Relaxed surfaces of SiMn4B4 (Immm)

Miller indices refer to the conventional cell with roughly a = 2.9 Å, b = 18.0 Å, c = 2.9 Å. A slab's termination, or an adsorbate's site, needn't be the most stable one. Unless it was free, the lattice is the bulk crystal's, which may come from another functional.

A (010) slab (16 B, 16 Mn and 4 Si atoms), relaxed in r2SCAN:
36
Lattice="4.1931 0 0 -0.102 4.1919 0 0 0 32.0163" pbc="T T F"
Si 0 0 7.146
Mn 2.097 0 8.492
Mn -0.051 2.096 8.492
B 0 0 9.229
B 2.046 2.096 9.156
B 1.031 1.056 10.176
B 3.06 3.136 10.176
Mn 3.119 1.049 10.755
Mn 0.973 3.143 10.755
Mn 1.025 1.05 12.385
Mn 3.066 3.142 12.385
B 3.12 1.047 12.972
B 0.971 3.145 12.972
B 2.097 0 13.945
B -0.051 2.096 13.945
Mn 0 0 14.593
Mn 2.046 2.096 14.598
Si 2.097 0 16.008
Si -0.051 2.096 16.008
Mn 0 0 17.419
Mn 2.046 2.096 17.423
B 2.097 0 18.071
B -0.051 2.096 18.071
B 3.119 1.049 19.044
B 0.973 3.143 19.044
Mn 1.021 1.046 19.631
Mn 3.07 3.146 19.631
Mn 3.12 1.047 21.262
Mn 0.971 3.145 21.262
B 1.015 1.04 21.84
B 3.076 3.152 21.84
B 2.046 2.096 22.787
B 0 0 22.861
Mn 2.097 0 23.524
Mn -0.051 2.096 23.524
Si 2.046 2.096 24.87

A (010) slab (8 B, 8 Mn and 2 Si atoms, net moment 1.4 μB), relaxed in r2SCAN with the first 8 atoms held:
18
Lattice="3.0008 0 0 0 2.9287 0 0 0 30.5998" pbc="T T F"
Mn 0 1.464 12.386
B 1.5 0 12.979
B 1.5 1.464 13.947
Mn 0 0 14.592
Si 1.5 1.464 16.008
Mn 0 0 17.425
B 1.5 1.464 18.069
B 1.5 0 19.037
Si 0 0 7.023
Mn 1.5 1.464 8.523
B 0 0 9.167
B 0 1.464 10.17
Mn 1.5 0 10.763
Mn 0 1.464 19.627
Mn 1.5 0 21.26
B 0 1.464 21.821
B 0 0 22.823
Mn 1.5 1.464 23.511

A (121) slab (48 B, 48 Mn and 12 Si atoms), relaxed in r2SCAN:
108
Lattice="4.1931 0 0 0.102 18.2249 0 0 0 25.4266" pbc="T T F"
B 4.04 5.171 7.161
Mn 2.011 5.836 7.244
B 4.091 14.283 7.161
Mn 2.062 14.948 7.244
B 2.981 1.309 7.316
B 3.032 10.421 7.316
Mn 0.921 1.843 7.353
Mn 0.972 10.955 7.353
Si 4.108 7.153 7.607
Si 4.159 16.265 7.607
Mn 3.008 3.408 7.817
B 0.912 4.015 7.774
Mn 3.059 12.521 7.817
B 0.963 13.127 7.774
B 4.031 0.088 7.93
Mn 2.024 8.538 7.927
B 4.082 9.201 7.93
Mn 2.075 17.65 7.927
B 1.915 4.674 9.142
B 1.966 13.787 9.142
B 0.827 0.741 9.281
B 0.878 9.853 9.281
Mn 4.042 5.319 9.389
Mn 4.093 14.431 9.389
Mn 2.939 1.359 9.461
Mn 2.99 10.472 9.461
Si 1.93 6.694 9.699
Si 1.981 15.806 9.699
Mn 0.826 2.928 9.824
Mn 0.877 12.041 9.824
B 2.928 3.505 9.968
Mn 3.993 8.087 9.992
B 2.979 12.618 9.968
Mn 4.044 17.2 9.992
B 1.902 8.713 10.13
B 1.953 17.826 10.13
B 3.936 4.198 11.226
B 3.987 13.311 11.226
B 2.864 0.301 11.371
Mn 1.835 4.834 11.37
B 2.915 9.413 11.371
Mn 1.886 13.947 11.37
Mn 0.772 0.872 11.5
Mn 0.823 9.984 11.5
Si 3.933 6.217 11.703
Si 3.984 15.33 11.703
Mn 2.864 2.45 11.88
Mn 2.915 11.562 11.88
B 0.77 3.015 12.014
Mn 1.845 7.598 12.034
B 0.821 12.127 12.014
Mn 1.896 16.71 12.034
B 3.943 8.228 12.165
B 3.994 17.341 12.165
B 1.786 3.73 13.262
B 1.837 12.842 13.262
Mn 3.884 4.36 13.392
B 0.765 8.943 13.413
Mn 3.935 13.473 13.392
B 0.816 18.055 13.413
Mn 2.814 0.396 13.546
Mn 2.865 9.508 13.546
Si 1.796 5.741 13.723
Si 1.847 14.853 13.723
Mn 0.713 1.974 13.927
Mn 0.764 11.086 13.927
B 2.814 2.545 14.056
Mn 3.894 7.124 14.057
B 2.865 11.657 14.056
Mn 3.945 16.236 14.057
B 1.792 7.76 14.201
B 1.843 16.872 14.201
B 3.826 3.244 15.296
B 3.877 12.357 15.296
Mn 1.735 3.871 15.435
Mn 1.786 12.983 15.435
B 2.801 8.453 15.458
B 2.852 17.565 15.458
Mn 0.71 9.03 15.603
Mn 0.761 18.142 15.603
Si 3.799 5.264 15.728
Si 3.85 14.377 15.728
Mn 2.738 1.486 15.965
Mn 1.687 6.639 16.037
Mn 2.789 10.598 15.965
Mn 1.738 15.752 16.037
B 0.658 2.105 16.146
B 0.709 11.217 16.146
B 3.814 7.284 16.285
B 3.865 16.396 16.285
B 1.647 2.757 17.497
Mn 3.705 3.42 17.5
B 1.698 11.869 17.497
Mn 3.756 12.532 17.5
Mn 2.721 8.55 17.609
Mn 2.772 17.662 17.609
B 0.624 7.943 17.653
B 0.674 17.056 17.653
Si 1.621 4.805 17.82
Si 1.672 13.918 17.82
Mn 0.564 1.003 18.074
B 2.697 1.537 18.111
Mn 0.615 10.115 18.074
B 2.748 10.649 18.111
Mn 3.717 6.122 18.183
Mn 3.768 15.234 18.183
B 1.689 6.787 18.266
B 1.74 15.9 18.266

A (101) slab (40 B, 40 Mn and 10 Si atoms), relaxed in r2SCAN:
90
Lattice="4.1931 0 0 0 17.7363 0 0 0 24.7596" pbc="T T F"
Si 0.066 0 7.1
Mn 2.169 1.38 7.112
Mn 2.17 16.356 7.112
B 0.003 2.037 7.174
B 0.003 15.7 7.174
B 1.07 3.022 8.035
B 1.071 14.714 8.034
Mn 1.075 5.226 8.098
Mn 1.075 12.51 8.097
Mn 3.165 3.604 8.219
B 3.135 5.754 8.178
B 3.134 11.982 8.178
Mn 3.165 14.133 8.219
B 4.183 6.806 9.053
B 4.182 10.93 9.053
B 2.072 2.08 9.228
Mn 2.124 7.459 9.183
Si 0.018 8.868 9.232
Mn 2.123 10.278 9.183
B 2.072 15.656 9.228
Mn 0.009 1.393 9.31
Mn 0.009 16.344 9.31
Si 2.12 0 9.375
B 0.98 5.867 10.223
B 0.98 11.87 10.224
B 3.084 3.034 10.297
Mn 0.98 3.623 10.28
Mn 3.09 5.234 10.266
Mn 3.09 12.502 10.266
Mn 0.98 14.113 10.28
B 3.084 14.702 10.297
B 2.001 6.796 11.305
Mn 4.094 7.437 11.31
Si 2.009 8.868 11.286
Mn 4.094 10.3 11.31
B 2.001 10.94 11.305
Si 4.087 0 11.401
Mn 1.994 1.428 11.363
B 4.092 2.068 11.368
B 4.092 15.668 11.368
Mn 1.994 16.309 11.363
B 0.928 3.043 12.397
Mn 3.019 3.623 12.395
Mn 0.919 5.246 12.365
B 3.01 5.825 12.363
B 3.01 11.911 12.363
Mn 0.919 12.491 12.365
Mn 3.019 14.114 12.395
B 0.928 14.693 12.397
Mn 4.037 1.432 13.45
B 4.039 6.8 13.392
Mn 1.944 7.441 13.396
Si 4.045 8.868 13.359
Mn 1.944 10.296 13.396
B 4.039 10.936 13.392
Mn 4.037 16.305 13.45
Si 1.929 0 13.474
B 1.937 2.072 13.455
B 1.937 15.664 13.455
B 2.958 3.001 14.536
Mn 0.848 3.634 14.494
Mn 2.958 5.245 14.48
B 0.854 5.834 14.463
B 0.854 11.902 14.463
Mn 2.958 12.491 14.48
Mn 0.848 14.102 14.494
B 2.958 14.735 14.536
Mn 3.929 7.475 15.449
Si 1.818 8.868 15.384
Mn 3.929 10.261 15.45
Si 3.92 0 15.527
B 1.866 6.788 15.532
B 1.866 10.948 15.532
Mn 1.814 1.41 15.577
Mn 1.815 16.327 15.576
B 3.948 2.062 15.707
B 3.949 15.674 15.706
Mn 0.773 5.264 16.54
Mn 0.773 12.472 16.541
B 0.803 3.114 16.581
B 0.804 14.622 16.581
Mn 2.863 3.642 16.662
B 2.868 5.846 16.725
B 2.867 11.89 16.726
Mn 2.863 14.094 16.662
B 3.935 6.832 17.585
Mn 1.769 7.488 17.648
Mn 1.769 10.248 17.648
B 3.935 10.904 17.586
Si 3.872 8.868 17.66

A (071) slab (48 B, 48 Mn and 12 Si atoms), relaxed in r2SCAN:
108
Lattice="2.9287 0 0 0 27.492 0 0 0 24.7168" pbc="T T F"
B 1.464 12.7 7.135
B 0 26.446 7.135
B 0 4.905 7.173
B 1.464 18.651 7.173
Mn 0 1.184 7.273
Mn 1.464 14.931 7.273
B 1.464 5.573 7.358
B 0 19.319 7.358
Mn 0 7.067 7.5
Si 1.464 9.082 7.469
Mn 0 11.172 7.529
Mn 1.464 20.813 7.5
Si 0 22.828 7.469
Mn 1.464 24.918 7.529
Mn 1.464 3.462 7.64
B 0 13.363 7.565
Mn 0 17.208 7.64
B 1.464 27.109 7.565
B 0 2.66 9.023
B 1.464 16.406 9.023
B 1.464 10.451 9.074
B 0 24.197 9.074
Mn 1.464 12.616 9.288
Mn 0 26.362 9.288
Mn 0 4.854 9.372
Mn 1.464 18.6 9.372
Mn 1.464 1.093 9.519
Si 1.464 6.791 9.492
Mn 0 14.839 9.519
Si 0 20.537 9.492
Mn 0 8.917 9.571
Mn 1.464 22.663 9.571
B 1.464 3.281 9.783
B 0 11.09 9.839
B 0 17.027 9.783
B 1.464 24.836 9.839
B 0 0.336 10.955
B 1.464 8.177 11.04
B 1.464 14.082 10.955
B 0 21.923 11.04
Mn 0 2.525 11.244
Mn 1.464 16.271 11.244
Mn 1.464 10.337 11.267
Mn 0 24.083 11.267
Si 1.464 4.565 11.42
Si 0 18.311 11.42
Mn 0 12.548 11.493
Mn 1.464 26.294 11.493
Mn 0 6.625 11.559
Mn 1.464 20.371 11.559
B 1.464 0.966 11.7
B 0 14.712 11.7
B 0 8.804 11.791
B 1.464 22.55 11.791
B 1.464 11.799 12.926
B 0 25.545 12.926
B 1.464 5.891 13.017
B 0 19.637 13.017
Mn 0 0.232 13.158
Mn 1.464 8.055 13.224
Mn 1.464 13.978 13.158
Mn 0 21.801 13.224
Si 1.464 2.292 13.297
Si 0 16.038 13.297
Mn 0 10.266 13.449
Mn 1.464 24.012 13.449
Mn 0 4.331 13.472
Mn 1.464 18.077 13.472
B 0 12.426 13.677
B 1.464 26.172 13.677
B 0 6.521 13.761
B 1.464 20.267 13.761
B 1.464 3.576 14.933
B 1.464 9.513 14.878
B 0 17.322 14.933
B 0 23.259 14.878
Mn 1.464 11.686 15.146
Mn 0 25.432 15.146
Si 1.464 0.066 15.224
Mn 1.464 5.764 15.198
Si 0 13.812 15.224
Mn 0 19.51 15.198
Mn 0 2.003 15.345
Mn 1.464 15.749 15.345
Mn 0 7.987 15.429
Mn 1.464 21.733 15.429
B 0 10.152 15.643
B 1.464 23.898 15.643
B 0 4.197 15.694
B 1.464 17.943 15.694
Mn 1.464 3.394 17.076
Mn 0 17.141 17.076
B 1.464 7.24 17.152
Mn 1.464 9.43 17.188
Si 0 11.521 17.247
Mn 1.464 13.536 17.217
B 0 20.986 17.152
Mn 0 23.176 17.188
Si 1.464 25.267 17.247
Mn 0 27.282 17.217
B 1.464 1.284 17.359
Mn 0 5.672 17.444
B 0 15.03 17.359
Mn 1.464 19.418 17.444
B 0 1.952 17.543
B 1.464 15.698 17.543
B 0 7.903 17.581
B 1.464 21.649 17.581
